Relaxed structures: ZrN on amorphous HfO2

The learned potential PET-MAD made the oxide and the electrode by melting and quenching. DFT then relaxed the atoms toward forces of 0.1 eV/Å.

A periodic stack of oxide and electrode (Hf42N43O84Zr43), relaxed in r2SCAN:
212
Lattice="10.5 0 0 0 10.5 0 0 0 26.5745" pbc="T T T"
Hf 3.695 5.794 0.11
Hf 5.054 0.173 0.253
O 8.557 2.921 0.25
O 6.55 9.234 0.817
O 0.701 2.221 1.022
Hf 6.61 7.14 1.009
O 10.361 7.755 1.012
O 8.615 0.452 1.237
O 0.245 4.727 1.544
O 3.177 4.391 1.578
O 5.191 5.888 1.584
O 2.759 6.978 1.648
O 1.517 10.092 1.611
O 5.598 1.335 1.84
O 4.233 9.601 1.808
Hf 10.051 9.582 1.889
O 8.251 6.722 2.203
Hf 8.978 2.105 2.392
Hf 1.681 3.459 2.428
Hf 10.232 6.406 2.538
Hf 2.685 8.814 2.771
Hf 6.365 9.895 2.845
O 6.164 7.86 3.006
O 8.155 3.663 3.144
Hf 3.795 5.715 3.134
O 8.397 9.13 3.217
O 10.162 0.545 3.41
O 2.833 2.039 3.416
O 0.617 8.096 3.403
O 7.5 1.068 3.515
Hf 4.869 2.138 3.504
O 0.172 2.891 3.724
O 4.971 4.208 3.88
O 2.03 4.902 3.941
O 4.915 0.221 4.128
O 3.571 7.444 4.153
Hf 7.738 7.356 4.235
O 9.352 5.969 4.276
O 2.112 9.864 4.562
Hf 1.284 1.254 4.702
Hf 8.672 0.105 4.944
Hf 9.164 3.859 4.879
O 6.903 9.442 5.306
O 5.473 2.323 5.528
O 6.004 6.597 5.49
O 8.868 2.015 5.611
O 9.184 8.358 5.552
Hf 0.753 8.618 5.711
O 0.081 0.125 5.905
Hf 5.674 4.302 5.89
O 7.603 4.553 5.858
O 1.788 2.583 6.124
Hf 5.284 0.314 6.176
O 1.841 6.903 6.207
Hf 4.166 7.209 6.153
Hf 1.705 4.605 6.291
O 3.843 5.089 6.325
O 10.215 4.611 6.516
O 4.281 9.123 6.539
Zr 7.742 8.718 7.254
O 6.743 0.354 7.553
N 3.995 1.041 7.694
Zr 8.336 4.753 7.816
N 0.99 9.063 7.806
Zr 9.884 0.073 7.914
N 8.251 6.737 7.867
N 6.062 4.162 8.096
N 2.017 4.765 8.349
N 3.918 7.161 8.338
Zr 1.734 7.128 8.418
Zr 3.629 9.557 8.601
Zr 5.657 2.051 8.705
Zr 4.097 5.055 8.7
Zr 2.372 2.024 8.866
N 8.656 9.226 9.129
N 4.051 2.821 9.787
Zr 8.711 7.051 9.831
N 5.177 9.678 9.915
N 8.754 4.722 10.041
Zr 0.564 4.773 9.954
N 2.394 0.324 10.089
Zr 8.997 2.487 10.065
N 0.372 7.077 10.062
Zr 0.87 9.274 10.106
N 7.022 1.719 10.296
Zr 7.17 10.026 10.442
Zr 6.566 4.962 10.604
N 6.715 7.002 10.723
N 4.347 5.456 10.78
Zr 4.683 7.689 10.943
Zr 4.046 0.711 11.523
Zr 3.23 3.879 11.546
Zr 0.834 1.162 11.968
N 1.074 4.769 12.01
N 9.346 2.409 12.081
Zr 0.673 7.058 12.29
N 7.543 9.096 12.254
N 0.59 9.402 12.29
Zr 6.882 2.168 12.436
Zr 9.265 4.538 12.405
N 4.223 9.138 12.403
N 7.013 4.5 12.544
N 4.778 2.74 12.583
Zr 7.342 6.974 12.967
N 2.55 0.967 13.224
Zr 9.278 9.477 13.426
N 9.408 7.256 13.48
Zr 2.53 9.182 13.541
Zr 5.937 9.707 13.64
Zr 5.266 4.721 13.828
N 2.002 6.857 13.93
N 7.5 0.819 13.99
Zr 1.504 4.709 14.117
Zr 9.242 2.148 14.222
Zr 4.052 1.948 14.449
N 9.795 4.244 14.588
N 7.058 5.862 14.941
Zr 1.247 0.916 15.159
Zr 9.39 6.197 15.397
N 9.773 10.459 15.391
N 5.039 3.684 15.636
N 1.917 9.315 15.767
N 5.913 9.862 15.835
Zr 7.75 0.342 16.013
Zr 2.415 7.112 15.992
Zr 6.332 7.688 16.049
N 8.166 2.429 16.354
Zr 6.915 4.335 16.418
Zr 3.916 9.895 16.386
N 3.108 1.483 16.492
Zr 3.05 3.814 16.646
Zr 10.046 3.28 16.744
N 0.462 7.082 16.65
N 8.259 8.195 16.806
Zr 10.466 9.067 16.932
N 4.277 7.898 16.952
N 9.097 5.138 17.411
N 2.775 5.642 17.735
N 6.254 5.951 17.663
Zr 1.91 1.3 18.214
Zr 0.613 5.647 18.259
N 1.12 3.284 18.418
Zr 4.488 6.536 18.432
Zr 8.143 6.787 18.373
N 0.538 10.307 18.53
O 5.525 1.328 19.34
N 9.953 7.191 19.294
O 8.465 0.311 19.645
O 6.441 8.643 19.776
O 2.821 1.577 20.249
Hf 6.722 0.041 20.304
O 0.425 5.087 20.398
Hf 10.222 10.306 20.421
Hf 1.408 3.361 20.515
O 7.589 6.224 20.466
O 4.709 6.727 20.512
Hf 4.674 2.351 20.747
O 3.284 4.05 20.684
O 1.6 9.569 20.995
Hf 9.494 6.356 21.074
O 0.587 1.541 21.282
O 5.634 4.114 21.432
Hf 6.366 7.564 21.479
O 9.82 8.474 21.504
O 6.658 1.619 21.732
O 8.986 3.547 21.788
Hf 4.082 5.457 21.979
O 4.43 0.844 22.143
Hf 2.498 0.482 22.172
O 6.814 9.523 22.243
O 2.299 6.338 22.271
Hf 1.31 8.081 22.289
Hf 7.187 3.428 22.462
O 9.438 0.339 22.601
O 1.134 3.553 22.656
O 7.954 7.125 22.855
O 10.431 6.377 23.009
O 2.952 9.1 22.978
Hf 10.017 2.294 23.061
O 4.993 7.106 23.057
Hf 8.863 8.991 23.357
O 3.433 4.465 23.631
Hf 6.269 0.659 23.673
Hf 1.383 5.145 23.868
O 0.435 8.898 23.858
O 2.304 1.326 24.031
O 7.973 2.182 24.03
O 5.424 2.572 23.974
O 7.087 4.734 23.971
O 9.782 4.114 24.361
Hf 8.702 5.984 24.53
Hf 3.969 8.224 24.52
O 7.772 10.114 24.629
Hf 3.577 2.835 24.826
O 4.99 9.975 24.801
O 2.489 6.754 25.101
O 9.051 7.86 25.11
O 10.441 1.766 25.159
Hf 6.743 3.621 25.637
O 1.922 3.916 25.591
O 0.128 5.895 25.623
Hf 0.594 7.958 25.725
O 2.357 9.258 25.727
Hf 8.647 0.921 25.87
O 6.515 1.422 25.934
O 4.836 4.105 26.033
O 4.99 7.245 26.03
Hf 1.55 0.572 26.176
Hf 10.464 3.763 26.282
O 7.536 5.579 26.256
O 10.271 9.963 26.292
O 3.439 1.422 26.418

A periodic stack of oxide and electrode (Hf42N43O84Zr43), relaxed in r2SCAN:
212
Lattice="10.5 0 0 0 10.5 0 0 0 26.7074" pbc="T T T"
Hf 7.805 0.261 0.047
O 0.648 1.063 0.072
O 9.234 8.16 0.138
O 6.565 9.236 0.219
Hf 5.215 2.967 0.283
O 4.408 1.16 0.383
O 7.105 2.029 0.603
O 0.914 5.835 0.792
Hf 2.221 7.533 0.803
O 3.56 9.074 0.874
O 9.141 0.03 1.556
O 3.934 6.669 1.619
O 6.813 6.991 1.595
O 9.367 3.524 1.746
O 6.045 4.286 1.711
Hf 5.275 8.408 1.69
O 3.875 3.113 1.801
O 2.239 0.763 1.917
Hf 0.289 1.314 2.14
Hf 9.582 8.431 2.106
O 1.031 8.347 2.151
O 5.541 10.199 2.532
Hf 7.537 3.179 2.596
Hf 0.117 4.921 2.577
Hf 4.164 4.957 2.635
O 9.225 6.505 2.616
Hf 4.052 1.169 2.827
O 0.805 2.941 3.128
O 2.221 4.99 3.089
O 6.052 1.938 3.289
O 7.991 8.836 3.356
Hf 7.144 6.615 3.601
O 8.56 1.62 3.71
O 5.475 7.91 3.747
Hf 7.085 0.147 3.864
O 0.377 0.383 3.994
O 7.841 4.655 3.959
O 5.218 5.358 4.244
O 3.338 9.979 4.201
O 3.443 2.271 4.42
Hf 1.88 3.523 4.74
O 0.145 5.022 4.688
O 0.315 8.182 5.001
Hf 1.603 9.821 5.248
O 5.683 0.028 5.349
O 7.848 6.997 5.374
Hf 4.589 8.742 5.448
Hf 9.627 1.383 5.503
O 2.695 5.129 5.696
O 8.115 10.316 5.718
Hf 8.553 4.989 5.932
O 0.769 2.528 6.05
Hf 1.268 6.556 6.006
O 2.703 8.108 6
O 8.638 2.973 6.212
Hf 9.136 8.476 6.185
Hf 4.708 5.091 6.301
O 2.447 0.653 6.525
Hf 4.366 1.243 6.519
O 6.649 4.781 6.606
O 9.861 6.406 6.623
O 5.163 7.125 6.601
O 10.434 10.332 6.628
O 4.214 3.207 6.802
N 4.609 9.618 7.524
Zr 6.757 10.145 7.599
N 6.251 1.635 8.002
Zr 1.455 1.849 8.101
N 1.609 6.502 8.091
Zr 3.541 7.448 8.144
N 8.078 8.325 8.065
Zr 8 2.963 8.291
Zr 6.663 6.429 8.291
N 8.332 5.16 8.428
N 4.541 5.505 8.55
N 9.971 2.164 8.746
Zr 9.946 6.809 8.663
Zr 9.89 10.137 8.824
Zr 4.578 3.083 8.947
N 1.525 0.185 9.313
N 2.517 3.158 9.348
Zr 3.682 10.386 9.42
Zr 1.782 5.136 9.758
N 10.211 8.427 10.112
Zr 7.061 0.877 10.419
N 10.314 5.292 10.361
N 6.478 6.838 10.378
Zr 7.959 8.392 10.389
N 7.826 2.922 10.485
N 4.833 1.6 10.565
Zr 8.091 5.192 10.724
Zr 9.855 2.42 10.809
Zr 4.772 5.527 10.866
N 9.226 0.371 11.037
Zr 2.788 2.262 11.341
N 2.333 6.366 11.449
Zr 0.844 10.031 11.447
Zr 3.528 8.081 11.555
N 2.934 10.279 11.598
Zr 0.064 7.021 11.754
Zr 5.918 3.038 11.956
N 8.553 6.845 12.251
N 3.957 3.845 12.517
N 6.556 5.03 12.517
Zr 4.784 0.222 12.567
N 6.802 1.128 12.669
Zr 6.497 7.256 12.9
Zr 2.142 4.958 13.006
N 4.915 8.742 13.029
N 10.442 9.026 13.1
Zr 8.474 10.161 13.133
Zr 8.522 5.145 13.838
N 0.308 5.882 13.788
Zr 5.199 4.846 14.302
Zr 3.349 2.449 14.399
N 4.493 0.701 14.592
N 7.744 8.576 14.611
Zr 10.091 7.751 14.739
N 8.679 0.916 14.797
Zr 6.621 1.819 14.835
N 3.062 5.08 14.916
N 5.279 6.909 15.014
Zr 5.201 9.135 15.133
N 7.226 3.976 15.299
Zr 0.025 1.433 15.663
Zr 0.937 5.205 15.836
N 9.177 5.955 15.967
Zr 7.168 6.91 15.983
N 2.189 1.473 16.145
Zr 8.102 9.882 16.314
N 6.25 0.328 16.395
Zr 3.633 6.663 16.428
N 1.137 7.238 16.456
N 10.481 3.291 16.641
N 3.563 9.026 16.587
Zr 4.113 0.762 16.817
Zr 8.609 4.173 16.929
Zr 1.427 9.163 17.111
N 10.111 0.078 17.215
N 2.552 4.8 17.595
N 5.269 6.01 17.738
Zr 1.841 2.833 17.794
Zr 9.776 7.027 17.919
N 8.055 8.284 17.994
N 3.894 2.321 18.319
Zr 4.202 4.546 18.74
N 8.383 5.367 18.748
Zr 6.71 6.887 18.988
Zr 9.429 10.006 19.037
N 0.447 8.562 19.073
O 9.21 1.827 19.547
O 1.712 2.191 19.902
O 7.284 10.339 19.929
Hf 3.654 1.736 20.291
O 5.548 2.659 20.265
O 5.187 7.887 20.429
Hf 7.487 1.803 20.523
O 2.897 5.351 20.512
O 5.404 5.279 20.649
O 4.037 10.379 20.599
Hf 8.801 5.184 20.731
O 0.198 10.455 20.834
O 10.381 6.622 20.905
O 7.673 6.934 20.88
O 10.488 4.03 20.983
Hf 5.807 9.708 21.086
Hf 0.122 1.928 21.17
O 7.577 3.715 21.411
Hf 0.499 8.584 21.385
Hf 1.285 5.424 21.642
Hf 4.178 6.604 21.613
Hf 5.554 3.769 22.022
O 6.307 1 22.124
O 8.823 1.421 22.093
O 2.192 7.425 22.055
O 3.757 2.604 22.201
O 9.352 8.572 22.677
Hf 7.78 7.317 22.799
O 6.335 8.867 22.855
O 0.986 2.201 23.004
O 4.098 4.919 23.037
O 8.915 5.595 22.958
O 6.41 5.796 23.41
O 1.558 4.857 23.524
O 1.038 9.465 23.457
O 4.3 7.456 23.572
Hf 7.581 1.407 23.674
O 6.469 3.09 23.808
Hf 2.735 3.179 23.889
Hf 2.418 8.156 24.208
Hf 7.931 4.51 24.35
O 0.484 7.107 24.393
O 8.952 2.77 24.536
Hf 9.968 8.781 24.736
Hf 4.787 5.716 24.844
O 7.892 7.997 24.776
Hf 5.631 9.016 24.815
O 2.432 1.453 24.94
Hf 0.275 1.769 24.927
O 6.545 0.329 24.986
O 3.748 9.582 24.953
O 9.151 0.243 25.065
O 0.992 3.507 25.506
O 4.081 3.831 25.463
Hf 0.681 5.444 25.518
O 2.747 6.514 25.589
O 6.553 4.994 25.838
O 9.101 5.51 25.752
O 5.558 7.296 25.905
O 1.434 8.908 26.021
Hf 7.586 6.837 26.474
Hf 2.655 0.241 26.584

A periodic stack of oxide and electrode (Hf42N43O84Zr43), relaxed in r2SCAN:
212
Lattice="10.5 0 0 0 10.5 0 0 0 26.3569" pbc="T T T"
Hf 2.606 7.373 0.095
Hf 2.196 10.415 0.118
Hf 0.479 4.842 0.243
O 5.58 0.945 0.393
Hf 6.174 9.58 0.787
O 9.084 5.831 0.853
Hf 9.857 7.865 0.938
O 7.663 2.456 1.232
O 9.9 3.457 1.202
O 6.526 5.434 1.219
O 1.039 6.605 1.247
O 3.934 6.435 1.425
O 7.471 7.97 1.382
Hf 9.695 1.402 1.485
O 2.329 8.908 1.52
O 4.434 3.06 1.62
O 2.134 4.026 1.692
O 9.573 9.816 1.669
O 3.089 0.71 1.811
Hf 8.215 4.381 2.148
O 5.035 8.692 2.221
Hf 5.842 1.814 2.318
O 6.929 0.047 2.445
O 0.848 1.6 2.641
Hf 6.086 6.893 2.655
Hf 2.728 2.444 2.871
Hf 2.946 5.628 2.98
O 9.788 7.789 3.025
Hf 3.405 9.582 3.155
Hf 8.395 9.501 3.423
O 9.1 1.04 3.528
O 6.699 3.185 3.58
O 7.549 5.712 3.586
O 2.665 7.574 3.746
O 4.533 1.083 3.763
O 9.324 3.645 3.813
O 4.75 6.148 4.033
O 3.642 3.867 4.104
O 1.201 5.591 4.094
O 7.075 8.101 4.163
O 1.699 9.88 4.251
Hf 0.428 0.878 4.516
Hf 0.71 7.712 4.488
O 1.597 2.54 4.884
Hf 8.068 2.288 5.013
O 9.84 9.385 5.034
O 4.418 9.204 5.066
O 7.349 0.26 5.183
Hf 5.388 4.292 5.229
Hf 10.445 4.476 5.279
Hf 7.802 6.742 5.475
O 9.807 6.387 5.553
Hf 5.361 0.409 5.746
Hf 3.773 7.316 5.729
O 6.252 2.512 6.003
O 9.747 1.447 6.091
O 6.296 5.726 6.199
O 1.854 7.731 6.244
O 8.738 3.796 6.296
O 3.602 5.29 6.281
O 3.841 1.613 6.527
Hf 2.853 3.362 6.5
Zr 9.056 9.702 6.97
O 0.905 4.02 7.062
N 7.822 8.045 7.091
N 4.208 7.675 7.669
N 5.861 0.144 7.797
Zr 5.235 2.378 8.084
Zr 9.275 2.657 8.086
Zr 6.049 8.569 8.168
N 10.341 8.687 8.27
N 8.922 0.655 8.434
Zr 2.016 8.017 8.35
N 3.367 3.504 8.644
Zr 4.51 5.603 8.595
N 7.388 2.869 8.922
N 6.572 6.364 9.117
Zr 8.668 7.247 9.061
Zr 1.489 4.351 9.155
N 2.426 6.231 9.259
Zr 0.21 0.114 9.497
N 0.349 2.303 9.513
N 2.215 9.72 9.538
Zr 7.091 0.724 9.568
N 9.383 5.332 9.742
N 7.463 8.969 9.922
N 5.177 1.593 10.223
Zr 7.312 4.498 10.219
Zr 3.973 10.362 10.572
N 4.889 5.173 10.909
Zr 5.921 7.466 10.894
Zr 3.82 3.067 10.975
N 1.67 4.261 11.302
N 2.615 1.276 11.5
N 3.923 8.273 11.497
N 10.339 10.477 11.54
Zr 0.74 2.346 11.589
Zr 2.991 6.272 11.571
Zr 10.344 5.578 11.669
Zr 1.675 9.227 11.803
Zr 8.357 9.362 11.775
N 1.038 7.256 11.935
N 7.21 3.531 12.146
N 6.823 8.326 12.695
Zr 5.622 4.8 13.024
Zr 6.338 1.71 13.113
N 4.464 2.877 13.19
Zr 3.207 0.979 13.547
N 5.005 10.428 13.501
N 3.568 6.202 13.569
Zr 4.862 8.12 13.563
Zr 8.75 3.795 13.701
N 1.697 9.605 13.831
N 9.885 5.668 13.855
Zr 7.939 7.016 13.855
Zr 0.511 7.623 14.002
Zr 10.16 0.22 14.162
N 9.263 8.771 14.29
N 6.046 6.4 14.578
N 6.778 3.393 14.894
Zr 4.428 3.083 15.474
Zr 3.59 6.219 15.627
N 4.212 8.439 15.584
Zr 5.271 10.347 15.676
N 3.345 1 15.799
Zr 1.468 2.254 15.754
N 2.252 4.253 15.826
Zr 2.323 9.341 15.886
Zr 0.414 5.357 15.988
N 1.456 7.269 15.997
Zr 7.746 1.711 16.098
Zr 6.805 5.166 16.083
Zr 8.643 8.879 16.473
N 4.811 4.83 16.791
N 7.018 10.123 16.938
Zr 10.498 0.434 17.819
N 1.481 2.034 17.906
N 2.084 9.646 17.99
Zr 3.255 0.905 18.078
N 0.418 5.134 18.094
N 8.569 1.656 18.151
Zr 5.579 3.471 18.23
Zr 2.318 4.081 18.171
N 7.386 4.546 18.18
N 9.86 8.83 18.211
Zr 9.214 3.697 18.3
Zr 1.464 7.459 18.32
Zr 6.942 0.348 19.024
N 5.244 1.484 18.982
O 3.977 3.949 19.571
O 3.011 7.716 19.774
O 5.896 6.482 19.879
O 10.48 0.36 20.008
O 1.286 3.379 20.148
O 0.334 7.174 20.139
O 5.325 9.468 20.184
O 9.15 4.397 20.253
Hf 9.937 8.957 20.311
Hf 3.847 5.926 20.449
O 7.963 9.212 20.372
O 3.035 0.816 20.492
Hf 7.162 4.933 20.466
Hf 0.553 5.22 20.544
Hf 5.224 2.488 20.865
O 6.999 1.379 20.995
Hf 1.201 1.627 20.967
Hf 3.448 9.292 20.967
Hf 6.462 8.029 21.106
O 5.205 4.751 21.667
O 2.372 5.514 21.766
O 7.778 6.445 21.798
O 1.416 9.332 21.788
O 4.468 7.588 21.938
O 10.05 1.898 22.269
O 7.351 3.744 22.399
Hf 8.088 1.959 22.564
O 0.023 5.128 22.557
O 1.968 2.111 22.82
O 5.045 2.349 22.914
O 9.668 8.09 22.859
O 6.608 8.627 23.05
O 4.015 9.95 22.956
Hf 9.116 6.224 23.437
Hf 5.672 4.472 23.606
Hf 3.538 1.286 23.656
Hf 0.87 8.894 23.697
O 7.029 0.752 23.843
Hf 1.853 5.267 23.769
Hf 4.692 8.2 23.956
O 9.793 10.338 23.971
O 3.635 4.186 24.065
O 2.47 7.364 24.1
Hf 0.31 1.757 24.293
Hf 8.028 9.437 24.328
O 1.803 0.118 24.36
O 7.621 5.319 24.498
O 5.279 6.294 24.635
O 8.837 2.403 24.653
O 0.162 6.028 24.889
O 0.995 3.568 24.971
O 8.687 7.71 25.329
O 5.711 3.385 25.427
O 6.223 8.465 25.45
O 3.249 1.785 25.601
Hf 7.107 1.844 25.615
O 3.728 9.055 25.704
O 2.491 5.369 25.875
Hf 7.043 6.556 25.941
O 0.853 8.679 25.904
Hf 3.721 3.665 26.127
O 7.884 10.464 26.122
O 0.478 1.093 26.33

A periodic stack of oxide and electrode (Hf42N43O84Zr43), relaxed in r2SCAN:
212
Lattice="10.5 0 0 0 10.5 0 0 0 26.7549" pbc="T T T"
Hf 10.189 2.702 0.052
O 9.569 0.584 0.174
Hf 3.437 2.068 0.206
O 9.055 8.582 0.239
O 4.916 0.506 0.349
Hf 3.082 7.431 0.351
O 1.399 1.65 0.462
O 8.347 3.238 0.827
Hf 7.428 7.411 0.876
O 9.202 6.131 1.02
O 4.139 6.029 1.289
O 1.513 6.547 1.255
O 7.278 10.339 1.312
O 5.524 3.028 1.422
O 2.938 3.514 1.545
O 3.265 9.049 1.549
O 6.826 5.496 1.753
O 0.76 9.724 1.833
Hf 7.216 1.905 1.884
O 5.751 8.008 1.924
O 10.488 3.328 2.14
Hf 9.277 9.717 2.129
Hf 5.169 9.964 2.057
O 3.461 1.093 2.332
Hf 8.902 4.738 2.398
Hf 2.496 5.192 2.443
O 8.268 8.018 2.71
O 8.834 0.997 2.979
Hf 5.297 5.951 3.057
Hf 2.257 10.203 3.173
O 5.92 1.154 3.291
Hf 4.279 2.857 3.275
O 7.645 3.318 3.256
O 0.093 5.163 3.727
O 1.094 1.097 3.997
Hf 0.597 2.982 4.046
O 3.309 6.447 4.045
O 4.36 9.674 3.987
O 2.51 3.844 4.12
O 8.13 5.656 4.232
O 9.646 9.38 4.227
O 5.482 4.314 4.38
Hf 7.77 7.949 4.611
O 5.84 7.318 4.669
O 2.098 8.955 4.845
Hf 8.796 0.741 4.982
O 4.147 1.892 5.085
O 9.323 2.801 5.062
O 7.216 9.846 5.06
Hf 7.225 3.725 5.152
Hf 4.014 8.035 5.295
Hf 5.391 0.485 5.478
Hf 9.744 5.473 5.592
Hf 2.456 5.307 5.734
O 0.957 6.657 5.931
Hf 0.377 8.743 5.862
O 7.102 1.801 5.952
O 0.793 4.073 6.051
O 9.129 7.479 6.06
O 10.096 0.169 6.386
O 7.997 4.838 6.657
O 3.714 6.598 6.741
O 4.704 9.361 6.667
N 0.763 8.783 7.887
Zr 1.124 3.717 8.134
Zr 7.178 1.565 8.258
N 1.607 1.75 8.316
Zr 9.996 6.846 8.269
Zr 0.165 0.298 8.372
Zr 7.178 5.055 8.648
Zr 3.849 5.519 8.648
N 5.298 3.938 8.738
Zr 5.069 9.669 8.732
Zr 3.728 2.24 8.83
N 8.735 0.493 9.066
N 10.224 4.944 9.119
N 7.887 3.234 9.196
N 8.257 7.15 9.274
Zr 2.226 8.329 9.323
N 2.617 4.064 9.648
N 5.761 1.056 9.813
N 4.415 7.827 9.787
Zr 6.502 7.415 10.472
Zr 1.265 5.613 10.564
Zr 6.215 3.109 10.728
Zr 9.11 4.108 10.8
Zr 7.79 0.066 10.92
N 7.197 5.192 10.989
Zr 9.738 7.987 11.009
N 1.482 8.021 11.251
Zr 4.444 0.596 11.525
N 0.52 3.55 11.638
Zr 2.643 3.126 11.711
N 8.154 2.307 11.845
Zr 3.602 7.311 11.766
N 7.789 8.462 11.902
N 10.001 10.196 11.946
N 9.867 6.085 11.999
N 4.887 2.651 12.517
N 2.767 5.334 12.523
N 5.53 6.794 12.632
Zr 10.187 1.902 12.738
N 3.78 9.255 12.651
N 2.111 1.27 12.82
Zr 1.54 9.696 12.792
Zr 7.755 6.237 12.969
Zr 4.76 4.787 13.315
Zr 0.742 5.181 13.413
Zr 5.783 8.823 13.417
Zr 6.888 1.656 13.495
Zr 8.959 9.502 13.718
Zr 3.874 1.625 14.31
N 0.042 3.325 14.317
N 8.673 0.946 14.43
N 6.988 4.853 14.515
N 0.394 9.147 14.52
N 7.947 7.744 14.6
N 0.306 5.885 15.355
N 5.94 1.505 15.528
Zr 9.175 4.41 15.484
N 5.338 8.516 15.466
Zr 1.624 2.933 15.602
Zr 6.496 6.858 15.933
N 2.775 0.933 16.035
Zr 6.171 3.621 16.028
Zr 9.648 7.616 16.065
Zr 8.049 1.078 16.463
Zr 0.818 10.085 16.461
Zr 4.99 10.236 16.459
N 9.263 9.765 17.019
N 8.147 3.209 17.074
N 1.114 8.092 17.212
Zr 1.293 5.921 17.334
N 5.805 5.169 17.4
N 1.995 3.714 17.56
N 7.818 7.312 17.571
N 6.732 10.48 17.868
N 9.952 5.21 17.995
Zr 2.726 1.578 18.08
Zr 10.318 3.129 18.155
Zr 3.909 4.567 18.243
Zr 7.812 5.193 18.205
N 3.993 10.129 18.353
Zr 8.097 9.05 18.5
N 1.287 0.183 18.551
N 3.047 6.524 18.716
Zr 2.345 8.695 18.832
N 4.464 2.545 18.946
Zr 5.462 0.711 19.367
O 9.26 1.759 19.619
O 7.912 4.436 20.104
O 0.612 8.8 20.168
Hf 0.253 0.445 20.292
O 3.184 4.373 20.489
O 5.584 5.993 20.821
Hf 3.612 6.407 20.789
O 3.449 8.43 20.824
O 6.212 2.18 20.894
O 8.37 7.717 20.89
O 6.217 9.757 20.922
O 3.843 0.83 21.007
O 1.416 6.037 20.965
Hf 8.134 2.672 21.116
Hf 4.269 2.829 21.183
Hf 10.461 7.309 21.398
Hf 1.18 4.062 21.492
O 9.087 10.301 21.493
Hf 7.435 5.792 21.642
O 9.551 5.561 22.039
Hf 4.392 9.736 21.98
O 0.981 0.727 22.183
O 9.967 2.886 22.159
Hf 7.601 9.125 22.28
O 2.554 2.827 22.425
O 7.573 4.103 22.755
O 7.723 1.553 22.882
O 4.852 3.742 22.996
O 3.418 6.414 22.959
O 7.123 7.142 23.122
O 0.632 7.959 23.056
Hf 9.709 0.986 23.29
O 2.991 9.554 23.441
O 1.127 4.621 23.453
O 5.737 9.148 23.482
O 4.542 1.066 23.637
Hf 2.369 1.148 23.724
Hf 6.316 2.61 23.957
Hf 9.661 4.471 23.957
Hf 2.288 7.702 24.042
O 8.61 9.784 24.032
Hf 3.244 4.429 24.277
O 0.625 0.368 24.653
O 9.502 6.291 24.74
Hf 5.839 7.206 24.681
O 9.598 2.481 24.78
O 2.389 2.728 25.049
O 4.804 5.548 25.169
Hf 4.881 10.206 25.182
O 6.633 0.917 25.263
O 7.186 3.761 25.278
O 2.247 6.092 25.415
O 4.083 8.186 25.402
O 2.943 0.292 25.721
O 4.66 3.167 25.685
Hf 8.021 10.128 25.907
O 1.357 8.315 25.951
O 6.514 8.758 25.984
O 0.135 4.467 26.085
O 6.947 6.287 26.058
Hf 0.097 6.469 26.337
Hf 1.056 10.282 26.515
Hf 5.988 4.495 26.604
